Relaxed point defects in Si18C20N4Al5P (Pm)

Each is one defect in a periodic cell, named by the atoms that it adds and removes. Nearby atoms may have rearranged, and its site needn't be the most stable one. Unless it was free, the lattice is the bulk crystal's, which may come from another functional.

One Si vacancy (Al20C80N16P4Si71, charge -4), relaxed in r2SCAN:
191
Lattice="10.6704 -6.1731 -0.0008 10.6704 6.1731 -0.0008 -0.0091 0 15.1187" pbc="T T T"
Si 13.335 -4.624 0.056
Si 10.676 -3.088 0.061
Si 13.334 -1.55 0.056
C 10.525 -3.087 1.84
C 13.41 -1.421 1.837
C 2.74 1.419 1.838
C 7.988 -1.529 1.887
C 0.004 0 1.888
C 5.359 -0.003 1.892
C 10.673 -0.003 1.887
C 16.029 0.001 1.891
C 8.004 1.545 1.886
C 18.659 1.526 1.887
C 13.33 1.561 1.887
C 5.331 3.085 1.884
C 10.665 3.085 1.885
C 16 3.086 1.879
C 8.005 4.626 1.887
C 13.33 4.61 1.887
Si 9.811 -4.577 2.468
Si 7.116 -3.088 2.471
Si 9.81 -1.598 2.468
Si 4.439 -1.534 2.476
Si 15.054 -1.545 2.469
Si 12.486 -0.056 2.471
Si 7.116 -0.009 2.485
Si 17.786 0.007 2.484
Si 1.816 0.054 2.471
Si 4.384 1.542 2.47
Si 9.789 1.527 2.482
Si 15.109 1.531 2.476
Si 7.091 3.086 2.478
Si 12.453 3.085 2.475
Si 9.79 4.644 2.482
N 9.759 -4.641 4.26
N 7.091 -3.088 4.254
N 4.446 -1.547 4.263
N 9.759 -1.535 4.26
N 15.123 -1.538 4.262
N 1.797 -0.016 4.264
N 7.129 0.001 4.27
N 12.467 0.013 4.264
N 17.8 -0.003 4.269
N 4.453 1.535 4.263
N 9.779 1.543 4.264
N 15.116 1.544 4.262
N 7.096 3.085 4.257
N 12.431 3.085 4.257
N 9.779 4.627 4.264
N 12.411 -3.088 4.47
Al 10.697 -6.15 4.938
Al 13.297 -4.56 4.913
Al 10.701 -3.088 4.907
Al 15.962 -3.088 4.943
Al 13.297 -1.616 4.914
Al 10.697 -0.026 4.938
Al 16.008 -0.015 4.95
Al 8.012 -4.616 4.955
Al 8.011 -1.56 4.955
Al 5.338 0.013 4.951
Al 13.329 1.542 4.952
Al 7.999 1.554 4.958
Al 10.657 3.085 4.956
Al 15.989 3.085 4.956
Al 7.999 4.616 4.958
Al 13.329 4.628 4.952
C 7.986 -4.513 6.928
C 13.342 -4.532 6.945
C 7.986 -1.663 6.929
C 13.342 -1.643 6.946
C 0.11 0 6.883
C 5.448 -0.004 6.889
C 10.78 -0.002 6.883
C 16.118 0.002 6.888
C 7.991 1.658 6.928
C 13.327 1.658 6.925
C 7.991 4.514 6.928
C 13.326 4.514 6.925
C 10.556 -3.088 6.96
C 15.912 -3.088 6.956
C 10.575 3.086 6.959
C 15.907 3.085 6.96
Si 11.563 -4.62 7.516
P 8.862 -3.088 7.515
P 14.179 -3.088 7.507
Si 11.563 -1.555 7.517
Si 6.221 -1.543 7.53
Si 16.886 -1.546 7.528
Al 3.581 0.006 7.541
Al 8.92 -0.006 7.534
Al 14.251 -0.007 7.54
Al 19.591 0.004 7.534
Si 6.215 1.545 7.529
Si 11.555 1.536 7.527
Si 16.892 1.541 7.53
P 8.854 3.086 7.513
P 14.184 3.086 7.51
Si 11.556 4.635 7.528
C 11.55 -4.63 9.44
C 8.871 -3.087 9.385
C 14.214 -3.087 9.385
C 6.213 -1.544 9.44
C 11.549 -1.544 9.44
C 16.885 -1.541 9.441
C 6.215 1.539 9.442
C 11.551 1.54 9.441
C 16.884 1.542 9.439
C 8.878 3.086 9.38
C 14.215 3.086 9.375
C 11.551 4.631 9.441
C 3.55 -0.004 9.53
C 8.882 -0.002 9.523
C 14.22 0.003 9.529
C 19.553 0.001 9.523
Si 12.429 3.086 10.049
Si 9.775 -4.642 10.061
Si 7.091 -3.087 10.053
Si 12.428 -3.087 10.057
Si 4.436 -1.529 10.06
Si 9.775 -1.532 10.062
Si 15.103 -1.531 10.062
Si 1.779 0.005 10.072
Si 7.113 -0.002 10.07
Si 12.449 -0.006 10.071
Si 17.783 0.001 10.069
Si 4.433 1.53 10.063
Si 9.773 1.525 10.059
Si 15.106 1.528 10.06
Si 7.089 3.086 10.051
Si 9.773 4.647 10.058
C 9.774 -4.617 11.969
C 7.11 -3.087 11.953
C 12.449 -3.087 11.965
C 4.44 -1.561 11.962
C 9.774 -1.557 11.969
C 15.109 -1.557 11.969
C 1.757 0.001 11.979
C 7.093 -0.001 11.98
C 12.427 -0.001 11.978
C 17.764 0 11.978
C 4.438 1.557 11.97
C 9.773 1.556 11.97
C 15.11 1.561 11.961
C 7.114 3.086 11.961
C 12.449 3.086 11.958
C 9.774 4.617 11.969
Si 11.552 -4.623 12.609
Si 8.882 -3.087 12.595
Si 14.217 -3.087 12.613
Si 11.552 -1.55 12.609
Si 6.213 -1.55 12.586
Si 16.881 -1.545 12.589
Si 3.547 -0.003 12.578
Si 8.882 -0.006 12.578
Si 14.218 0.003 12.578
Si 19.553 0.004 12.577
Si 6.21 1.544 12.59
Si 11.553 1.542 12.589
Si 16.883 1.548 12.585
Si 8.886 3.086 12.592
Si 14.224 3.086 12.591
Si 11.554 4.63 12.589
C 11.552 -4.626 14.489
C 8.874 -3.087 14.462
C 14.214 -3.087 14.49
C 6.214 -1.546 14.481
C 11.551 -1.549 14.489
C 16.886 -1.548 14.485
C 3.553 -0.006 14.454
C 8.885 -0.001 14.48
C 14.223 0.005 14.454
C 19.556 -0.001 14.479
C 6.216 1.546 14.486
C 11.549 1.544 14.485
C 16.885 1.545 14.48
C 8.881 3.086 14.487
C 14.216 3.086 14.482
C 11.55 4.628 14.485
Si 10.672 -6.156 15.112
Si 7.998 -4.621 15.106
Si 15.976 -3.087 15.113
Si 7.998 -1.554 15.105
Si 2.665 -1.534 15.106
Si 18.662 -1.539 15.101
Si 5.316 -0.001 15.106
Si 10.671 -0.018 15.112
Si 15.987 -0.001 15.104
Si 7.992 1.537 15.102
Si 13.334 1.532 15.105
Si 10.665 3.086 15.103
Si 15.994 3.086 15.097

One Si vacancy (Al20C80N16P4Si71, charge -3, atomic moments summing to 0.5 μB), loosely relaxed in r2SCAN:
191
Lattice="10.6704 -6.1731 -0.0008 10.6704 6.1731 -0.0008 -0.0091 0 15.1187" pbc="T T T"
Si 13.342 -1.545 0.044
Si 2.67 1.544 0.041
C 10.488 -3.09 1.815
C 13.391 -1.424 1.833
C 2.718 1.422 1.832
C 5.334 -3.087 1.879
C 15.994 -3.088 1.884
C 8.006 -1.542 1.882
C 5.357 -0.004 1.89
C 10.679 0.008 1.888
C 16.028 0.003 1.889
C 8.004 1.545 1.886
C 18.675 1.538 1.882
C 13.334 1.564 1.885
C 10.668 3.085 1.884
C 8.004 4.625 1.886
C 13.333 4.607 1.886
C 10.678 6.161 1.888
Si 9.807 -4.634 2.497
Si 7.113 -3.088 2.478
Si 4.44 -1.536 2.479
Si 9.81 -1.544 2.498
Si 15.049 -1.548 2.471
Si 1.816 0.036 2.475
Si 7.12 -0.005 2.489
Si 12.489 -0.04 2.474
Si 17.789 0.002 2.487
Si 4.379 1.549 2.473
Si 9.786 1.537 2.487
Si 15.111 1.534 2.478
Si 7.087 3.085 2.48
Si 12.454 3.085 2.479
Si 9.786 4.632 2.487
N 9.764 -4.642 4.27
N 7.095 -3.088 4.256
N 4.446 -1.546 4.262
N 9.765 -1.535 4.27
N 15.113 -1.54 4.26
N 1.795 -0.017 4.263
N 7.13 -0.001 4.269
N 12.466 0.014 4.262
N 17.801 -0.002 4.268
N 4.442 1.538 4.26
N 9.778 1.543 4.265
N 15.117 1.544 4.261
N 7.092 3.085 4.256
N 12.431 3.085 4.258
N 9.778 4.626 4.265
N 12.386 -3.089 4.439
Al 13.285 -4.557 4.917
Al 15.96 -3.087 4.946
Al 13.286 -1.619 4.914
Al 8.005 -4.618 4.966
Al 10.693 -3.089 4.951
Al 8.006 -1.558 4.966
Al 0.029 0.012 4.953
Al 5.334 0.014 4.951
Al 10.7 -0.015 4.952
Al 16.004 -0.016 4.951
Al 13.331 1.544 4.956
Al 7.997 1.557 4.963
Al 10.659 3.085 4.961
Al 15.988 3.085 4.959
Al 7.997 4.614 4.962
Al 13.331 4.627 4.956
C 7.987 -4.513 6.933
C 13.338 -4.529 6.942
C 7.986 -1.662 6.933
C 13.337 -1.646 6.941
C 0.109 -0.001 6.89
C 5.448 -0.003 6.887
C 10.78 -0.001 6.889
C 16.118 0.001 6.886
C 7.99 1.658 6.928
C 13.327 1.658 6.926
C 7.99 4.513 6.928
C 13.327 4.513 6.926
C 10.554 -3.088 6.977
C 15.911 -3.088 6.956
C 10.575 3.086 6.96
C 15.909 3.086 6.959
Si 11.562 -4.622 7.525
P 8.857 -3.087 7.524
P 14.179 -3.087 7.508
Si 11.563 -1.552 7.525
Si 6.22 -1.542 7.533
Si 16.885 -1.547 7.529
Al 3.58 0.007 7.539
Al 8.918 -0.003 7.539
Al 14.25 -0.008 7.538
Al 19.589 0.002 7.538
Si 6.215 1.545 7.53
Si 11.556 1.539 7.53
Si 16.89 1.541 7.532
P 8.854 3.086 7.515
P 14.186 3.086 7.511
Si 11.557 4.633 7.53
C 11.55 -4.631 9.445
C 8.872 -3.087 9.39
C 14.214 -3.087 9.383
C 6.215 -1.544 9.441
C 11.55 -1.543 9.445
C 16.885 -1.542 9.441
C 6.215 1.54 9.441
C 11.551 1.541 9.442
C 16.886 1.542 9.441
C 8.878 3.086 9.38
C 14.215 3.086 9.374
C 11.551 4.631 9.441
C 3.55 -0.004 9.528
C 8.883 -0.001 9.526
C 14.22 0.003 9.527
C 19.553 -0.001 9.525
Si 12.43 3.086 10.049
Si 9.774 -4.644 10.062
Si 7.091 -3.087 10.055
Si 12.43 -3.087 10.055
Si 4.437 -1.53 10.057
Si 9.774 -1.53 10.062
Si 15.104 -1.53 10.06
Si 1.78 0.002 10.07
Si 7.113 -0.001 10.069
Si 12.451 -0.003 10.07
Si 17.783 0 10.069
Si 4.434 1.53 10.06
Si 9.774 1.527 10.059
Si 15.108 1.529 10.057
Si 7.09 3.086 10.05
Si 9.774 4.645 10.059
C 9.776 -4.618 11.971
C 7.115 -3.087 11.96
C 12.451 -3.087 11.964
C 4.442 -1.561 11.96
C 9.776 -1.556 11.971
C 15.109 -1.557 11.967
C 1.76 -0.001 11.977
C 7.094 0.001 11.98
C 12.43 0.001 11.977
C 17.764 -0.001 11.979
C 4.439 1.557 11.968
C 9.775 1.557 11.97
C 15.112 1.561 11.96
C 7.115 3.086 11.961
C 12.451 3.086 11.959
C 9.775 4.615 11.97
Si 11.556 -4.627 12.595
Si 8.888 -3.087 12.59
Si 14.22 -3.086 12.607
Si 6.214 -1.548 12.583
Si 11.556 -1.547 12.596
Si 16.881 -1.547 12.587
Si 3.551 -0.004 12.571
Si 8.883 -0.002 12.574
Si 14.221 0.004 12.572
Si 19.553 0.001 12.573
Si 6.211 1.546 12.587
Si 11.555 1.544 12.586
Si 16.884 1.547 12.582
Si 8.886 3.086 12.59
Si 14.226 3.086 12.588
Si 11.555 4.629 12.585
C 11.557 -4.633 14.482
C 8.879 -3.087 14.475
C 14.212 -3.087 14.487
C 6.216 -1.546 14.481
C 11.557 -1.542 14.483
C 16.885 -1.549 14.485
C 3.555 -0.007 14.452
C 8.888 0.002 14.48
C 14.225 0.006 14.452
C 19.558 -0.003 14.479
C 6.215 1.547 14.486
C 11.553 1.546 14.485
C 16.887 1.545 14.48
C 8.882 3.086 14.488
C 14.218 3.086 14.481
C 11.554 4.626 14.484
Si 7.997 -4.629 15.098
Si 10.684 -3.088 15.109
Si 15.975 -3.088 15.111
Si 2.668 -1.535 15.104
Si 7.997 -1.546 15.097
Si 18.661 -1.542 15.099
Si 0.002 0.006 15.106
Si 5.317 0 15.102
Si 10.672 -0.008 15.106
Si 15.988 -0.002 15.101
Si 7.99 1.54 15.1
Si 13.339 1.534 15.103
Si 10.665 3.086 15.101
Si 15.995 3.086 15.095

One P vacancy (Al20C80N16P3Si72, charge -3, atomic moments summing to 1.1 μB), relaxed in r2SCAN:
191
Lattice="10.6704 -6.1731 -0.0008 10.6704 6.1731 -0.0008 -0.0091 0 15.1187" pbc="T T T"
C 8.005 -4.63 1.882
C 10.663 -3.088 1.865
C 8.005 -1.545 1.882
C 13.34 -1.543 1.856
C 5.343 -0.003 1.877
C 10.67 0.001 1.877
C 16.013 0.001 1.876
C 2.67 1.541 1.857
C 8.009 1.54 1.873
C 13.342 1.548 1.872
C 5.335 3.086 1.86
C 10.67 3.086 1.879
C 16.004 3.086 1.88
C 8.009 4.631 1.873
C 13.342 4.623 1.873
C 10.67 6.17 1.876
Si 9.786 -4.63 2.493
Si 7.11 -3.088 2.489
Si 12.444 -3.087 2.457
Si 4.447 -1.541 2.493
Si 9.786 -1.545 2.493
Si 15.118 -1.547 2.475
Si 1.785 -0.005 2.476
Si 7.123 0.002 2.494
Si 12.455 0.002 2.475
Si 17.793 -0.004 2.494
Si 4.447 1.544 2.476
Si 9.783 1.541 2.494
Si 15.117 1.539 2.492
Si 7.112 3.086 2.474
Si 12.448 3.085 2.49
Si 9.783 4.629 2.494
N 12.424 -3.088 4.2
N 15.119 -1.542 4.23
N 1.79 -0.017 4.228
N 12.461 0.015 4.228
N 4.448 1.539 4.231
N 7.11 3.085 4.223
N 9.785 -4.628 4.265
N 7.098 -3.088 4.258
N 4.448 -1.542 4.264
N 9.785 -1.548 4.264
N 7.135 0.001 4.266
N 17.806 -0.004 4.265
N 9.782 1.543 4.261
N 15.118 1.539 4.263
N 12.439 3.085 4.258
N 9.782 4.627 4.262
Al 8.005 -4.622 4.985
Al 13.335 -4.6 4.95
Al 10.686 -3.088 4.997
Al 15.974 -3.088 4.989
Al 8.005 -1.554 4.984
Al 13.336 -1.576 4.952
Al 2.665 -1.541 4.99
Al 0.03 0.001 4.982
Al 5.343 0.019 4.982
Al 10.7 -0.004 4.981
Al 16.013 -0.021 4.981
Al 13.335 1.538 4.99
Al 7.996 1.569 4.988
Al 10.661 3.085 4.982
Al 15.988 3.085 4.983
Al 7.996 4.601 4.989
C 13.195 -4.651 6.806
C 13.199 -1.53 6.808
C 7.978 -4.514 6.939
C 7.977 -1.661 6.939
C 0.086 -0.011 6.902
C 5.45 0.004 6.898
C 10.756 0.01 6.901
C 16.12 -0.006 6.897
C 8.021 1.646 6.942
C 13.333 1.654 6.945
C 5.433 3.085 6.867
C 8.021 4.525 6.942
C 13.333 4.517 6.944
C 10.541 -3.088 6.978
C 10.591 3.086 6.968
C 15.907 3.085 6.97
Si 11.561 -4.616 7.533
P 8.844 -3.087 7.526
Si 11.563 -1.559 7.532
Si 16.876 -1.581 7.523
Si 6.207 -1.534 7.542
Al 14.24 -0.078 7.537
Al 3.57 0.076 7.539
Si 11.559 1.535 7.541
Si 16.877 1.532 7.541
Si 6.205 1.579 7.524
P 8.864 3.086 7.519
P 14.183 3.086 7.524
Si 11.559 4.638 7.541
Al 8.912 -0.001 7.555
Al 19.582 -0.001 7.554
C 8.869 -3.087 9.388
C 16.883 -1.54 9.448
C 6.213 1.539 9.449
C 16.882 1.54 9.45
C 8.88 3.086 9.385
C 14.214 3.086 9.386
C 11.545 -4.623 9.452
C 11.545 -1.551 9.452
C 6.212 -1.541 9.451
C 3.551 0.011 9.535
C 8.88 -0.006 9.537
C 14.221 -0.012 9.534
C 19.55 0.005 9.537
C 11.553 1.537 9.452
C 11.553 4.636 9.452
C 14.219 -3.087 9.668
Si 7.087 -3.087 10.049
Si 15.099 1.515 10.049
Si 7.079 3.086 10.042
Si 12.427 3.087 10.047
Si 9.78 -4.642 10.058
Si 12.478 -3.087 10.052
Si 15.087 -1.574 10.065
Si 4.428 -1.515 10.05
Si 9.78 -1.532 10.057
Si 1.785 0.019 10.063
Si 7.106 0.011 10.066
Si 12.455 -0.02 10.062
Si 17.776 -0.012 10.065
Si 9.772 1.526 10.053
Si 4.417 1.574 10.066
Si 9.772 4.646 10.053
C 9.768 -4.617 11.975
C 7.111 -3.086 11.963
C 12.408 -3.086 11.994
C 4.438 -1.56 11.97
C 9.767 -1.556 11.974
C 15.131 -1.519 12.005
C 1.76 0.005 11.987
C 7.097 -0.004 11.984
C 12.43 -0.005 11.986
C 17.767 0.004 11.983
C 4.461 1.52 12.006
C 9.774 1.556 11.972
C 15.108 1.561 11.969
C 7.113 3.086 11.967
C 12.45 3.087 11.963
C 9.774 4.617 11.972
Si 14.222 -3.086 12.507
Si 11.545 -4.618 12.581
Si 8.884 -3.087 12.578
Si 11.544 -1.555 12.581
Si 6.213 -1.545 12.571
Si 16.883 -1.538 12.582
Si 3.556 0 12.568
Si 8.879 -0.003 12.558
Si 14.226 0 12.567
Si 19.55 0.003 12.557
Si 6.212 1.537 12.583
Si 11.553 1.541 12.572
Si 16.884 1.545 12.57
Si 8.882 3.086 12.578
Si 14.224 3.087 12.575
Si 11.553 4.632 12.572
C 11.547 -4.634 14.488
C 8.879 -3.087 14.482
C 14.217 -3.087 14.457
C 6.216 -1.547 14.481
C 11.547 -1.54 14.487
C 16.895 -1.546 14.488
C 3.548 -0.008 14.482
C 8.886 -0.001 14.474
C 14.219 0.008 14.481
C 19.556 0 14.473
C 6.225 1.545 14.489
C 11.552 1.547 14.482
C 16.887 1.546 14.481
C 8.885 3.086 14.485
C 14.218 3.086 14.48
C 11.552 4.626 14.483
Si 7.995 -4.631 15.09
Si 10.66 -3.087 15.085
Si 15.991 -3.087 15.076
Si 2.661 -1.545 15.09
Si 7.995 -1.542 15.09
Si 13.334 -1.546 15.073
Si -0.008 0 15.09
Si 5.328 0.001 15.086
Si 10.663 -0.001 15.09
Si 15.998 -0.002 15.085
Si 2.663 1.546 15.074
Si 7.997 1.541 15.091
Si 13.331 1.544 15.09
Si 10.662 3.086 15.091
Si 15.995 3.086 15.091
Si 7.997 4.63 15.09

One P vacancy (Al20C80N16P3Si72, charge -1, atomic moments summing to 1 μB), relaxed in r2SCAN:
191
Lattice="10.6704 -6.1731 -0.0008 10.6704 6.1731 -0.0008 -0.0091 0 15.1187" pbc="T T T"
C 8.004 -4.631 1.881
C 10.661 -3.089 1.866
C 8.004 -1.545 1.881
C 13.339 -1.542 1.862
C 5.34 -0.002 1.879
C 10.672 -0.001 1.879
C 16.012 0.001 1.879
C 2.668 1.539 1.863
C 8.01 1.54 1.874
C 13.342 1.547 1.875
C 5.338 3.086 1.866
C 10.672 3.085 1.878
C 16.003 3.086 1.879
C 8.01 4.631 1.874
C 13.342 4.624 1.873
C 10.671 6.17 1.878
Si 9.783 -4.631 2.49
Si 7.109 -3.088 2.485
Si 12.439 -3.088 2.455
Si 4.447 -1.543 2.491
Si 9.783 -1.546 2.489
Si 15.117 -1.546 2.473
Si 1.784 -0.007 2.477
Si 7.122 0.001 2.49
Si 12.457 0.002 2.477
Si 17.793 -0.004 2.491
Si 4.446 1.544 2.475
Si 9.785 1.542 2.49
Si 15.118 1.541 2.49
Si 7.117 3.085 2.471
Si 12.447 3.085 2.488
Si 9.785 4.627 2.492
N 12.419 -3.088 4.204
N 15.116 -1.546 4.238
N 1.791 -0.015 4.237
N 12.467 0.005 4.24
N 4.444 1.544 4.239
N 7.115 3.085 4.227
N 9.782 -4.632 4.264
N 7.097 -3.089 4.255
N 4.448 -1.541 4.263
N 9.783 -1.547 4.263
N 7.133 0.002 4.264
N 17.804 -0.006 4.265
N 9.786 1.54 4.262
N 15.119 1.539 4.263
N 12.44 3.083 4.257
N 9.785 4.626 4.262
Al 13.324 -4.604 4.931
Al 13.331 -1.582 4.932
Al 8.002 -4.621 4.978
Al 10.671 -3.09 4.985
Al 15.993 -3.087 4.952
Al 8.001 -1.556 4.976
Al 0.024 -0.002 4.976
Al 5.344 0.014 4.973
Al 10.697 -0.006 4.968
Al 16.016 -0.015 4.973
Al 13.338 1.544 4.979
Al 8.003 1.562 4.974
Al 10.664 3.084 4.977
Al 15.99 3.086 4.976
Al 8.004 4.607 4.978
Al 13.336 4.626 4.979
C 13.183 -4.613 6.815
C 13.198 -1.561 6.834
C 7.976 -4.514 6.935
C 7.976 -1.661 6.933
C 0.092 -0.011 6.9
C 5.444 0.006 6.895
C 10.783 -0.005 6.894
C 16.12 -0.004 6.896
C 8.024 1.646 6.931
C 13.336 1.649 6.936
C 5.505 3.095 6.86
C 8.028 4.526 6.935
C 13.332 4.522 6.936
C 10.53 -3.091 6.975
C 10.59 3.081 6.968
C 15.906 3.088 6.967
Si 11.532 -4.617 7.536
P 8.832 -3.088 7.528
Si 6.208 -1.536 7.54
Si 16.911 -1.543 7.534
Al 14.254 -0.061 7.546
Al 3.571 0.07 7.538
Si 6.227 1.546 7.538
Si 11.567 1.535 7.54
Si 16.879 1.541 7.54
P 8.868 3.087 7.52
P 14.187 3.089 7.522
Si 11.561 4.635 7.538
Si 11.533 -1.584 7.553
Al 8.917 -0.012 7.551
Al 19.587 0.006 7.551
C 8.863 -3.086 9.388
C 6.209 -1.541 9.448
C 16.889 -1.535 9.447
C 6.218 1.538 9.448
C 11.553 1.537 9.447
C 16.879 1.543 9.447
C 8.881 3.086 9.382
C 14.212 3.088 9.381
C 11.552 4.635 9.448
C 11.538 -4.627 9.45
C 11.537 -1.549 9.456
C 3.546 0.008 9.528
C 8.881 -0.002 9.532
C 14.219 -0.004 9.53
C 19.55 0.002 9.533
C 14.218 -3.08 9.679
Si 7.088 3.088 10.046
Si 12.427 3.087 10.047
Si 9.767 -4.642 10.062
Si 7.084 -3.086 10.054
Si 12.42 -3.088 10.061
Si 4.43 -1.522 10.053
Si 9.765 -1.531 10.064
Si 15.115 -1.521 10.075
Si 1.778 0.011 10.067
Si 7.111 0.001 10.069
Si 12.45 -0.01 10.066
Si 17.782 0.001 10.07
Si 4.442 1.526 10.072
Si 9.773 1.528 10.056
Si 15.101 1.527 10.055
Si 9.773 4.647 10.057
C 9.768 -4.615 11.974
C 7.109 -3.086 11.964
C 12.429 -3.087 11.985
C 4.436 -1.557 11.97
C 9.767 -1.557 11.975
C 15.12 -1.538 11.997
C 1.757 0.003 11.984
C 7.094 -0.002 11.982
C 12.428 -0.004 11.982
C 17.765 0.004 11.983
C 4.448 1.542 11.996
C 9.774 1.557 11.97
C 15.107 1.56 11.969
C 7.113 3.088 11.963
C 12.448 3.087 11.96
C 9.774 4.616 11.971
Si 11.544 -4.627 12.583
Si 8.881 -3.087 12.584
Si 14.221 -3.085 12.566
Si 6.212 -1.545 12.576
Si 11.544 -1.547 12.582
Si 16.889 -1.541 12.583
Si 3.547 -0.002 12.568
Si 8.88 0 12.563
Si 14.218 0.004 12.568
Si 19.55 0.001 12.562
Si 6.218 1.543 12.582
Si 11.551 1.543 12.574
Si 16.883 1.547 12.576
Si 8.884 3.087 12.581
Si 14.22 3.087 12.58
Si 11.551 4.629 12.575
C 11.548 -4.631 14.486
C 8.878 -3.087 14.484
C 14.217 -3.087 14.472
C 6.214 -1.546 14.484
C 11.548 -1.543 14.485
C 16.891 -1.545 14.486
C 3.548 -0.004 14.479
C 8.885 -0.001 14.476
C 14.219 0.004 14.478
C 19.555 0 14.475
C 6.22 1.546 14.486
C 11.551 1.546 14.481
C 16.885 1.546 14.483
C 8.884 3.087 14.484
C 14.217 3.086 14.482
C 11.551 4.626 14.482
Si 10.657 -3.087 15.087
Si 15.993 -3.086 15.085
Si 2.66 -1.545 15.09
Si 7.993 -1.543 15.09
Si 13.332 -1.544 15.081
Si 5.327 0 15.088
Si 10.662 0 15.089
Si 15.998 -0.001 15.088
Si 2.661 1.544 15.082
Si 7.997 1.541 15.089
Si 13.33 1.543 15.089
Si 18.664 1.541 15.09
Si 10.661 3.086 15.092
Si 15.994 3.086 15.092
Si 7.997 4.631 15.09
Si 10.661 6.172 15.09
